Relaxed structures from a DFT study of La on Al's site in a stack of amorphous Al2O3 between Mo(110) electrodes with 6.2 more O per nm²

They can include metastable forms and reference structures, such as a clean host or a free molecule. Learned potentials proposed many of the starting structures, and made any amorphous part.

A periodic cell (Al65LaMo80O113), relaxed in r2SCAN:
259
Lattice="10.3305 0 0 -0.961 10.8722 0 -0.2995 -0.2662 28.168" pbc="T T T"
Mo 1.634 2.426 0.005
Mo 9.4 2.952 0.024
Mo 6.531 3.81 0.022
Mo 8.824 5.803 0.018
Mo 6.917 1.096 0.113
Mo 4.28 1.657 0.081
Mo 1.087 5.262 0.11
Mo 3.449 9.906 0.056
Mo 0.851 10.59 0.086
Mo 3.604 7.224 0.177
Mo -0.425 9.543 2.118
Mo 7.298 10.147 2.127
Mo 2.969 0.692 2.198
Mo 0.324 1.372 2.243
Mo 7.974 1.994 2.205
Mo 5.345 2.701 2.242
Mo 2.712 3.414 2.157
Mo 0.035 4.056 2.242
Mo 7.725 4.763 2.179
Mo 5.096 5.424 2.236
Mo 2.465 6.119 2.21
Mo -0.193 6.857 2.219
Mo 7.485 7.497 2.161
Mo 4.87 8.145 2.188
Mo 4.647 10.804 2.236
Mo 2.182 8.852 2.266
Mo 9.44 0.343 4.403
Mo 6.84 1.012 4.448
Mo 4.168 1.695 4.44
Mo 1.518 2.381 4.434
Mo 9.197 3.082 4.441
Mo 6.568 3.72 4.44
Mo 3.918 4.427 4.421
Mo 1.266 5.119 4.438
Mo 8.943 5.789 4.447
Mo 6.324 6.463 4.398
Mo 3.675 7.151 4.446
Mo 1.031 7.827 4.401
Mo 8.703 8.52 4.415
Mo 6.079 9.185 4.444
Mo 3.456 9.851 4.443
Mo 0.787 10.531 4.439
Mo 5.388 2.683 6.631
Mo 2.714 3.375 6.63
Mo 5.095 5.41 6.614
Mo 2.479 6.086 6.64
Mo 7.515 7.51 6.617
Mo -0.398 9.533 6.583
Mo 2.993 0.648 6.684
Mo 0.308 1.354 6.666
Mo 8.016 2.002 6.684
Mo 0.058 4.067 6.675
Mo 7.731 4.755 6.652
Mo -0.19 6.793 6.678
Mo 4.915 8.105 6.706
Mo 2.259 8.806 6.688
Mo 7.3 10.189 6.717
Mo 4.691 10.807 6.751
Mo 8.877 5.878 8.74
Mo 4.194 1.624 8.812
Mo 1.588 2.33 8.848
Mo 4.007 4.254 8.823
Mo 1.372 5.063 8.826
Mo 6.2 6.184 8.78
Mo 1.042 7.896 8.769
Mo 8.872 8.587 8.842
Mo 9.595 0.297 8.883
Mo 6.766 0.988 8.918
Mo 9.228 3.253 8.862
Mo 6.676 3.559 8.925
Mo 3.577 9.672 8.925
Mo 0.865 10.482 8.855
Mo 3.625 7.093 9.043
Mo 6.157 8.912 8.96
O 7.483 7.429 10.013
O 2.622 1.074 10.139
O -0.262 4.895 10.089
O 5.02 0.339 10.199
O -0.063 2.077 10.201
O 2.392 3.817 10.196
O 4.601 5.701 10.243
O 1.763 6.604 10.202
O 6.898 10.659 10.247
O 4.6 8.517 10.479
O 6.588 4.371 10.924
Al 0.258 6.523 11.353
Al 3.691 0.377 11.53
Al 2.892 3.281 11.79
Al 7.634 7.2 11.774
Al 5.275 5.201 11.862
Al 7.984 0.285 11.951
O 4.175 2.067 11.981
Al 0.007 2.165 11.979
Al 7.46 3.355 12.039
O 6.939 1.705 12.069
O 8.94 6.116 12.07
O 0.481 8.196 12.053
O 9.761 0.499 12.247
O 5.939 6.839 12.284
O 8.236 8.775 12.251
O 1.256 10.488 12.29
Al 4.638 8.2 12.354
Al -0.454 9.766 12.379
O 9.142 3.394 12.531
O 3.644 4.71 12.62
O 3.065 7.416 12.59
O 3.698 9.988 12.626
O 1.524 2.655 12.666
O 0.908 5.52 12.699
Al 1.997 8.885 12.792
Al 5.397 2.143 13.298
O 6.139 3.852 13.296
Al 2.482 5.945 13.349
O 6.495 10.201 13.332
Al 9.618 4.946 13.416
Al 7.817 9.215 13.929
Al 4.828 10.29 14.131
O 4.929 8.475 14.193
O -0.828 9.672 14.24
O 8.11 5.41 14.37
O 6.177 1.127 14.49
O 3.984 2.029 14.497
O 1.719 8.698 14.516
O 0.068 4.274 14.938
Al 6.735 4.361 14.937
La 2.237 3.2 14.963
O 7.357 7.97 15.033
O 2.291 5.58 15.056
O -0.271 7.053 15.427
O 7.982 3.166 15.53
Al 0.138 8.802 15.457
Al 8.34 6.62 15.596
O 3.747 10.44 15.601
O 5.878 5.863 15.695
Al 5.582 7.709 15.689
Al 4.943 1.384 15.881
Al 2.816 9.02 15.866
O 5.543 3.396 16.148
Al 0.743 5.726 16.105
Al 9.592 3.257 16.356
O 3.883 7.748 16.419
O 0.769 2.214 16.469
O 1.347 9.35 16.793
Al 7.092 2.707 17.009
O 6.325 9.125 17.029
O 9.198 9.159 17.024
O 6.169 1.162 17.211
O -0.452 4.809 17.246
Al 5.536 4.973 17.276
O 8.048 6.689 17.331
O 3.398 1.406 17.455
O 1.649 6.493 17.488
O 8.701 2.204 17.681
Al 7.775 8.383 17.706
Al 1.663 1.658 17.837
Al 3.506 6.719 17.796
O 7.064 4.289 17.905
O 3.771 4.819 17.89
Al 0.2 9.578 18.041
Al 5.723 10.507 17.954
O 5.364 6.623 18.163
Al 8.652 5.306 18.547
O 4.204 9.934 18.603
O 1.085 0.281 18.749
Al 4.189 0.544 18.805
O 1.657 2.985 19.029
Al 1.101 6.865 19.134
Al 2.93 4.184 19.288
O 2.936 7.604 19.311
O 7.558 0.33 19.359
Al 8.442 1.96 19.387
O -0.568 6.473 19.52
O 7.535 8.246 19.504
O 0.338 8.645 19.531
Al 6.236 6.893 19.655
O 9.237 3.87 19.775
O 2.218 10.389 19.878
O 5.1 1.39 19.988
O 7.442 5.715 19.978
O 2.012 5.51 20.075
Al 3.405 9.132 20.14
Al 0.393 3.084 20.251
O 9.904 1.485 20.376
O 7.147 2.759 20.352
Al 9.122 7.939 20.441
Al 0.571 10.546 20.49
O 3.787 3.554 20.69
Al 6.45 0.413 20.826
O 4.894 6.666 20.786
Al 7.727 4.329 20.975
Al 3.127 6.581 21.008
Al 5.433 2.825 21.072
O 4.752 9.653 21.179
O -0.925 9.784 21.318
O 2.573 8.13 21.703
Al 9.492 0.49 21.858
O 1.949 0.661 21.862
O 1.086 3.534 21.852
O 6.086 4.405 21.9
O 6.892 10.601 21.983
O 5.99 1.535 22.242
O 9.06 7.529 22.226
Al 2.87 3.815 22.25
O 8.85 4.706 22.334
Al 5.304 5.933 22.437
O 8.908 2.101 22.523
O 3.421 5.509 22.456
Al 5.867 9.199 22.477
O 6.276 7.494 22.68
Al -0.387 3.46 22.874
Al 2.972 0.855 23.221
Al 7.353 1.904 23.245
O 3.63 2.556 23.225
Al -1.014 9.146 23.167
Al 8.913 6.139 23.317
Al 2.203 8.556 23.366
O -0.166 0.112 23.52
O 2.849 10.178 23.694
O 0.504 8.581 23.896
O 5.337 9.2 24.183
O 7.092 3.288 24.316
O 0.029 5.787 24.306
O 5.151 5.917 24.332
O 7.911 8.973 24.358
O 0.136 3.021 24.45
O 7.599 6.133 24.464
O 7.327 0.818 24.635
O 2.507 7.306 24.614
Al 6.583 7.679 24.563
Al 0.463 1.256 24.758
O 2.19 1.292 24.773
O 2.557 4.32 24.857
Al 3.488 5.861 25.028
Al 4.149 10.279 24.963
Al 6.448 4.794 25.05
Al 3.521 2.656 25.159
Al 0.696 7.267 25.215
Al 7.523 10.502 25.242
O 4.819 1.137 25.342
Al 0.824 4.456 25.368
Al 6.28 2.149 25.499
O 5.102 3.576 25.715
O 9.886 0.436 26.012
O 1.201 5.975 26.466
O 6.583 7.727 26.458
O -0.362 8.087 26.467
O 4.148 9.443 26.504
O 4.062 5.882 26.748
O 7.027 4.976 26.806
O 7.302 2.304 26.943
O 0.357 3.484 26.867
O 6.767 10.394 26.914
O 2.965 2.637 26.952
Mo 8.384 7.913 27.879
Mo 5.882 6.351 27.96
Mo 5.683 8.919 27.977
Mo 9.378 0.247 28.079
Mo 3.835 4.227 28.127
Mo 0.698 7.52 28.164

A periodic cell (Al65LaMo80O113), relaxed in r2SCAN:
259
Lattice="10.3305 0 0 -0.961 10.8722 0 -0.2995 -0.2662 28.168" pbc="T T T"
Mo 1.629 2.43 0.007
Mo 9.393 2.96 0.021
Mo 6.519 3.808 0.013
Mo 8.818 5.807 0.022
Mo 6.908 1.098 0.109
Mo 4.272 1.658 0.089
Mo 1.076 5.261 0.107
Mo 3.443 9.914 0.055
Mo 0.842 10.592 0.081
Mo 3.597 7.226 0.175
Mo -0.434 9.551 2.117
Mo 7.286 10.155 2.127
Mo 2.961 0.698 2.203
Mo 0.312 1.379 2.24
Mo 7.961 2.002 2.205
Mo 5.335 2.705 2.244
Mo 2.701 3.42 2.163
Mo 0.022 4.063 2.242
Mo 7.708 4.772 2.177
Mo 5.084 5.429 2.239
Mo 2.45 6.126 2.211
Mo -0.206 6.866 2.218
Mo 7.471 7.506 2.162
Mo 4.857 8.153 2.189
Mo 4.638 10.809 2.241
Mo 2.173 8.86 2.263
Mo 9.422 0.353 4.401
Mo 4.157 1.701 4.449
Mo 1.508 2.389 4.434
Mo 9.181 3.097 4.438
Mo 6.554 3.729 4.442
Mo 3.91 4.432 4.428
Mo 1.252 5.135 4.438
Mo 8.929 5.801 4.444
Mo 6.307 6.476 4.399
Mo 3.66 7.159 4.446
Mo 1.016 7.842 4.398
Mo 8.687 8.531 4.417
Mo 6.062 9.196 4.449
Mo 3.444 9.863 4.45
Mo 0.777 10.539 4.438
Mo 6.824 1.025 4.456
Mo 0.301 1.373 6.637
Mo 2.702 3.385 6.63
Mo 7.71 4.786 6.644
Mo 5.08 5.412 6.618
Mo 2.453 6.107 6.638
Mo 7.498 7.526 6.611
Mo -0.416 9.542 6.581
Mo 2.987 0.657 6.691
Mo 7.99 2.012 6.687
Mo 5.387 2.683 6.66
Mo 0.036 4.087 6.671
Mo -0.212 6.819 6.681
Mo 4.884 8.12 6.697
Mo 2.239 8.819 6.698
Mo 7.271 10.21 6.726
Mo 4.681 10.806 6.78
Mo 8.85 5.902 8.747
Mo 9.634 0.335 8.822
Mo 4.195 1.621 8.828
Mo 1.587 2.338 8.834
Mo 9.186 3.291 8.81
Mo 3.983 4.264 8.824
Mo 1.348 5.101 8.82
Mo 6.18 6.222 8.782
Mo 1.008 7.926 8.783
Mo 6.644 3.592 8.921
Mo 8.825 8.626 8.852
Mo 0.887 10.501 8.862
Mo 6.085 8.846 8.956
Mo 3.559 9.696 8.966
Mo 6.824 1.047 9.074
Mo 3.599 7.108 9.052
O -0.146 2.06 10.098
O -0.288 4.918 10.1
O 7.486 7.442 10.059
O 2.613 1.093 10.18
O 2.353 3.849 10.174
O 4.595 5.717 10.239
O 1.74 6.632 10.214
O 6.987 10.414 10.194
O 5.02 0.382 10.259
O 4.566 8.511 10.52
O 6.521 4.262 10.956
Al 0.274 6.507 11.391
O 7.296 1.593 11.534
Al 3.692 0.406 11.561
Al -0.235 2.223 11.819
Al 2.726 3.346 11.798
Al 5.266 5.195 11.839
Al 7.635 7.23 11.827
Al 8.101 0.093 11.897
Al 7.301 3.201 12.108
O 8.973 6.194 12.138
O 0.492 8.223 12.072
O 3.932 2.079 12.215
O 9.848 0.497 12.262
O 5.937 6.82 12.302
O 8.138 8.885 12.324
Al 4.612 8.16 12.385
Al -0.458 9.741 12.353
O 1.302 2.648 12.497
O 9.003 3.415 12.536
O 1.233 10.556 12.464
O 3.667 4.65 12.622
O 3.645 9.964 12.611
O 0.938 5.461 12.684
O 3.06 7.363 12.676
Al 2.017 8.861 12.829
O 6.058 3.852 13.335
Al 2.499 5.835 13.444
Al 9.665 4.87 13.452
O 6.57 10.483 13.532
Al 4.743 2.616 13.705
Al 7.796 9.319 14.049
Al 4.772 10.448 14.075
O 5.028 8.593 14.154
O 5.743 1.342 14.292
O -0.792 9.741 14.307
La 1.511 1.371 14.406
O 8.165 5.365 14.4
O 1.71 8.762 14.543
O 3.479 2.257 14.908
O 0.16 4.093 14.892
Al 6.788 4.348 14.942
O 7.423 7.958 15.035
O 2.367 5.658 15.115
O -0.207 6.972 15.419
O 8.01 3.076 15.463
Al 0.155 8.707 15.506
Al 8.404 6.589 15.602
O 3.67 10.509 15.555
O 5.91 5.872 15.66
Al 5.618 7.728 15.659
Al 2.835 9.037 15.883
Al 4.748 1.46 16.011
O 5.56 3.387 16.088
Al 0.878 5.562 16.051
Al 9.638 3.213 16.305
O 3.927 7.787 16.398
O 0.713 1.983 16.454
O 1.363 9.353 16.814
Al 7.115 2.667 16.949
O 6.364 9.143 17
O 9.228 9.129 17.024
O 6.181 1.135 17.116
O -0.415 4.745 17.205
Al 5.554 4.979 17.237
O 8.093 6.672 17.326
O 3.446 1.341 17.519
O 1.676 6.447 17.491
O 8.706 2.176 17.652
Al 3.519 6.702 17.749
Al 7.787 8.359 17.7
Al 1.71 1.665 17.83
O 7.093 4.271 17.819
O 3.842 4.827 17.924
Al 5.724 10.51 17.93
O 5.406 6.648 18.115
Al 0.213 9.568 18.065
Al 8.686 5.268 18.505
O 4.218 9.909 18.597
O 1.165 0.275 18.773
Al 4.182 0.478 18.883
O 1.669 2.997 18.99
Al 1.124 6.824 19.119
O 7.562 0.324 19.335
Al 2.959 4.178 19.27
O 2.965 7.569 19.299
Al 8.454 1.954 19.361
O -0.546 6.43 19.511
O 7.559 8.223 19.495
O 0.349 8.609 19.528
Al 6.254 6.867 19.626
O 9.251 3.843 19.746
O 7.452 5.677 19.929
O 5.122 1.359 20
O 2.251 10.322 19.956
O 2.027 5.481 20.081
Al 0.411 3.067 20.227
Al 3.446 9.069 20.161
O 7.155 2.754 20.32
O 9.917 1.468 20.352
Al 9.146 7.897 20.425
Al 0.597 10.536 20.515
O 3.804 3.522 20.673
Al 6.482 0.393 20.824
O 4.922 6.642 20.771
Al 7.746 4.315 20.951
Al 3.154 6.543 20.995
Al 5.457 2.809 21.063
O 4.79 9.629 21.175
O -0.892 9.776 21.322
O 2.617 8.089 21.707
Al 9.519 0.485 21.848
O 1.104 3.518 21.831
O 1.954 0.689 21.863
O 6.111 4.391 21.892
O 6.925 10.584 21.968
O 6.029 1.527 22.236
Al 2.889 3.791 22.228
O 9.068 7.514 22.213
O 8.869 4.698 22.312
O 3.45 5.479 22.446
Al 5.325 5.916 22.431
O 8.932 2.097 22.503
Al 5.9 9.188 22.479
O 6.286 7.479 22.684
Al -0.362 3.455 22.858
Al 2.985 0.848 23.223
Al 7.383 1.911 23.241
O 3.647 2.546 23.224
Al -1.002 9.134 23.157
Al 8.923 6.125 23.307
Al 2.22 8.531 23.358
O -0.151 0.102 23.518
O 2.853 10.16 23.684
O 0.517 8.561 23.882
O 5.356 9.203 24.183
O 7.114 3.289 24.314
O 0.041 5.773 24.295
O 5.165 5.906 24.332
O 0.153 3.01 24.438
O 7.923 8.962 24.35
O 7.615 6.123 24.463
O 7.365 0.826 24.627
O 2.517 7.289 24.613
Al 6.596 7.667 24.564
Al 0.477 1.245 24.756
O 2.205 1.282 24.776
O 2.569 4.31 24.864
Al 3.502 5.847 25.027
Al 4.149 10.263 24.957
Al 6.461 4.787 25.051
Al 3.535 2.651 25.159
Al 0.7 7.255 25.21
Al 7.537 10.494 25.237
O 4.839 1.124 25.323
Al 0.832 4.446 25.363
Al 6.297 2.139 25.487
O 5.119 3.563 25.709
O 9.903 0.422 26.013
O 1.197 5.968 26.465
O 6.585 7.725 26.458
O -0.365 8.078 26.458
O 4.14 9.43 26.501
O 7.024 4.979 26.81
O 4.063 5.876 26.75
O 7.301 2.303 26.942
O 0.352 3.48 26.861
O 6.766 10.395 26.907
O 2.97 2.636 26.954
Mo 8.382 7.919 27.876
Mo 5.877 6.353 27.962
Mo 5.68 8.922 27.974
Mo 9.372 0.251 28.077
Mo 3.815 4.234 28.143
Mo 0.691 7.523 28.161

A periodic cell (Al65LaMo80O113), relaxed in r2SCAN:
259
Lattice="10.3305 0 0 -0.961 10.8722 0 -0.2995 -0.2662 28.168" pbc="T T T"
Mo 1.631 2.423 0.01
Mo 9.396 2.956 0.024
Mo 6.525 3.8 0.009
Mo 8.825 5.805 0.028
Mo 0.996 7.785 0
Mo 6.919 1.093 0.109
Mo 4.279 1.651 0.085
Mo 1.077 5.252 0.11
Mo 3.449 9.907 0.055
Mo 0.843 10.584 0.081
Mo 3.604 7.224 0.173
Mo -0.429 9.548 2.123
Mo 7.291 10.15 2.13
Mo 2.966 0.691 2.204
Mo 0.317 1.373 2.244
Mo 7.968 1.997 2.208
Mo 5.341 2.701 2.24
Mo 2.708 3.411 2.16
Mo 0.028 4.058 2.245
Mo 7.715 4.768 2.179
Mo 5.089 5.421 2.232
Mo 2.457 6.118 2.209
Mo -0.201 6.862 2.223
Mo 7.476 7.503 2.163
Mo 4.862 8.148 2.19
Mo 4.644 10.804 2.24
Mo 2.176 8.854 2.263
Mo 9.427 0.348 4.41
Mo 4.162 1.693 4.447
Mo 1.513 2.385 4.436
Mo 9.187 3.091 4.44
Mo 6.559 3.722 4.443
Mo 3.917 4.429 4.425
Mo 1.26 5.13 4.436
Mo 8.934 5.797 4.446
Mo 6.313 6.471 4.401
Mo 3.668 7.154 4.445
Mo 1.022 7.837 4.4
Mo 8.691 8.527 4.423
Mo 6.07 9.191 4.45
Mo 0.781 10.536 4.442
Mo 6.831 1.02 4.458
Mo 3.451 9.858 4.45
Mo 2.707 3.378 6.624
Mo 7.718 4.784 6.646
Mo 5.085 5.406 6.62
Mo 2.458 6.1 6.637
Mo 7.496 7.514 6.606
Mo -0.413 9.54 6.595
Mo 2.996 0.664 6.677
Mo 0.298 1.363 6.652
Mo 7.996 2.003 6.7
Mo 5.395 2.685 6.655
Mo 0.04 4.079 6.671
Mo -0.206 6.811 6.681
Mo 4.889 8.112 6.697
Mo 2.244 8.815 6.696
Mo 7.275 10.202 6.746
Mo 4.683 10.796 6.77
Mo 8.847 5.903 8.745
Mo 4.199 1.612 8.804
Mo 1.597 2.352 8.838
Mo 9.191 3.284 8.815
Mo 3.981 4.273 8.832
Mo 1.361 5.081 8.816
Mo 6.19 6.227 8.795
Mo 1.026 7.911 8.782
Mo 9.639 0.338 8.881
Mo 6.639 3.603 8.919
Mo 8.864 8.628 8.868
Mo 3.566 9.691 8.948
Mo 0.882 10.493 8.883
Mo 3.612 7.102 9.049
Mo 6.108 8.845 8.95
Mo 6.832 1.075 9.103
O 2.649 1.122 10.147
O -0.122 2.095 10.109
O -0.275 4.933 10.094
O 7.493 7.441 10.059
O 5.032 0.377 10.23
O 2.364 3.838 10.195
O 4.6 5.715 10.241
O 1.767 6.605 10.191
O 6.939 10.423 10.188
O 4.539 8.508 10.498
O 6.524 4.279 10.946
Al 0.27 6.46 11.362
Al 3.722 0.42 11.543
O 7.27 1.605 11.488
Al -0.424 9.747 11.629
Al -0.218 2.229 11.841
Al 2.707 3.352 11.847
Al 7.642 7.254 11.847
Al 8.091 0.109 11.888
Al 5.268 5.203 11.859
O 0.489 8.187 11.96
Al 7.291 3.206 12.102
O 8.966 6.181 12.119
O 9.842 0.496 12.195
O 3.952 2.096 12.192
O 5.925 6.846 12.29
O 8.221 8.904 12.275
O 1.219 10.517 12.276
Al 4.577 8.182 12.39
O 1.315 2.594 12.548
O 8.994 3.412 12.533
O 3.657 4.676 12.626
O 3.64 9.991 12.599
O 0.938 5.432 12.658
O 3.017 7.391 12.671
Al 1.934 8.866 12.801
O 6.041 3.857 13.319
Al 9.643 4.887 13.448
Al 2.481 5.853 13.439
O 6.575 10.446 13.489
Al 4.738 2.592 13.715
Al 7.914 9.377 14.005
Al 4.781 10.445 14.065
O 4.976 8.597 14.151
O 5.774 1.337 14.279
La 1.495 1.121 14.374
O 8.132 5.391 14.371
O 1.649 8.869 14.525
O -0.842 9.891 14.581
O 3.46 2.174 14.876
O 0.128 4.182 14.901
Al 6.775 4.363 14.93
O 7.413 7.997 14.958
O 2.339 5.729 15.11
O -0.236 7.008 15.421
O 8.01 3.099 15.451
Al 8.367 6.629 15.565
Al 5.62 7.757 15.636
Al 0.113 8.745 15.567
O 3.678 10.504 15.55
O 5.902 5.892 15.653
Al 2.822 9.035 15.855
Al 4.729 1.444 16.004
Al 0.846 5.591 16.043
O 5.546 3.394 16.055
Al 9.653 3.225 16.28
O 0.722 1.984 16.397
O 3.921 7.797 16.393
O 1.376 9.34 16.842
Al 7.113 2.667 16.927
O 6.36 9.125 17.001
O 6.175 1.138 17.105
O 9.239 9.081 17.14
O -0.414 4.74 17.224
Al 5.541 4.986 17.224
O 8.056 6.662 17.299
O 3.439 1.34 17.512
O 1.662 6.457 17.496
O 8.705 2.178 17.639
Al 3.506 6.709 17.738
Al 7.77 8.341 17.732
Al 1.696 1.665 17.793
O 7.069 4.26 17.815
O 3.825 4.826 17.905
Al 5.713 10.504 17.911
O 5.386 6.64 18.126
Al 0.242 9.556 18.112
Al 8.671 5.267 18.486
O 4.206 9.912 18.593
O 1.178 0.281 18.781
Al 4.17 0.481 18.878
O 1.658 2.992 18.97
Al 1.115 6.817 19.125
O 7.554 0.312 19.323
Al 8.446 1.938 19.344
Al 2.946 4.176 19.252
O 2.962 7.563 19.308
O -0.566 6.447 19.491
O 7.536 8.206 19.523
Al 6.239 6.849 19.631
O 0.368 8.617 19.595
O 9.245 3.846 19.75
O 7.441 5.66 19.921
O 5.121 1.364 19.984
O 2.254 10.335 19.976
O 2.018 5.473 20.085
Al 0.403 3.06 20.209
Al 3.442 9.07 20.151
O 7.161 2.734 20.329
O 9.903 1.466 20.355
Al 9.136 7.894 20.432
Al 0.594 10.531 20.53
O 3.798 3.519 20.659
Al 6.473 0.391 20.811
O 4.915 6.629 20.782
Al 7.753 4.304 20.942
Al 5.455 2.807 21.046
Al 3.146 6.54 20.996
O 4.787 9.623 21.167
O -0.911 9.786 21.341
O 2.621 8.086 21.719
O 1.098 3.503 21.819
Al 9.501 0.487 21.852
O 1.939 0.677 21.89
O 6.111 4.38 21.887
O 6.907 10.588 21.974
O 6 1.521 22.232
Al 2.883 3.782 22.206
O 9.073 7.512 22.222
O 8.867 4.697 22.317
Al 5.322 5.902 22.43
O 8.913 2.095 22.516
O 3.44 5.468 22.453
Al 5.891 9.177 22.468
O 6.288 7.469 22.687
Al -0.367 3.447 22.845
Al 2.985 0.849 23.235
Al 7.356 1.903 23.236
O 3.631 2.556 23.236
Al -1.004 9.136 23.159
Al 8.921 6.123 23.312
Al 2.223 8.537 23.363
O -0.186 0.107 23.542
O 2.859 10.166 23.693
O 0.518 8.575 23.891
O 5.353 9.189 24.177
O 7.082 3.281 24.317
O 0.037 5.786 24.309
O 5.162 5.889 24.332
O 0.151 3.023 24.432
O 7.926 8.957 24.359
O 7.614 6.12 24.471
O 7.338 0.815 24.63
O 2.514 7.294 24.623
Al 6.598 7.669 24.561
Al 0.472 1.259 24.756
O 2.198 1.283 24.787
O 2.566 4.315 24.896
Al 3.5 5.851 25.021
Al 4.166 10.272 24.953
Al 6.461 4.787 25.059
Al 3.522 2.654 25.166
Al 0.699 7.269 25.215
Al 7.551 10.505 25.221
O 4.827 1.131 25.335
Al 0.825 4.454 25.365
Al 6.29 2.136 25.498
O 5.117 3.566 25.763
O 9.898 0.447 26.021
O 1.188 5.979 26.481
O 6.586 7.722 26.461
O -0.357 8.098 26.471
O 4.154 9.447 26.504
O 4.067 5.885 26.747
O 7.038 4.978 26.816
O 7.312 2.298 26.942
O 0.354 3.475 26.862
O 6.781 10.39 26.905
O 2.965 2.628 26.962
Mo 8.387 7.924 27.882
Mo 5.886 6.354 27.964
Mo 5.687 8.922 27.973
Mo 9.379 0.25 28.077
Mo 3.831 4.235 28.12
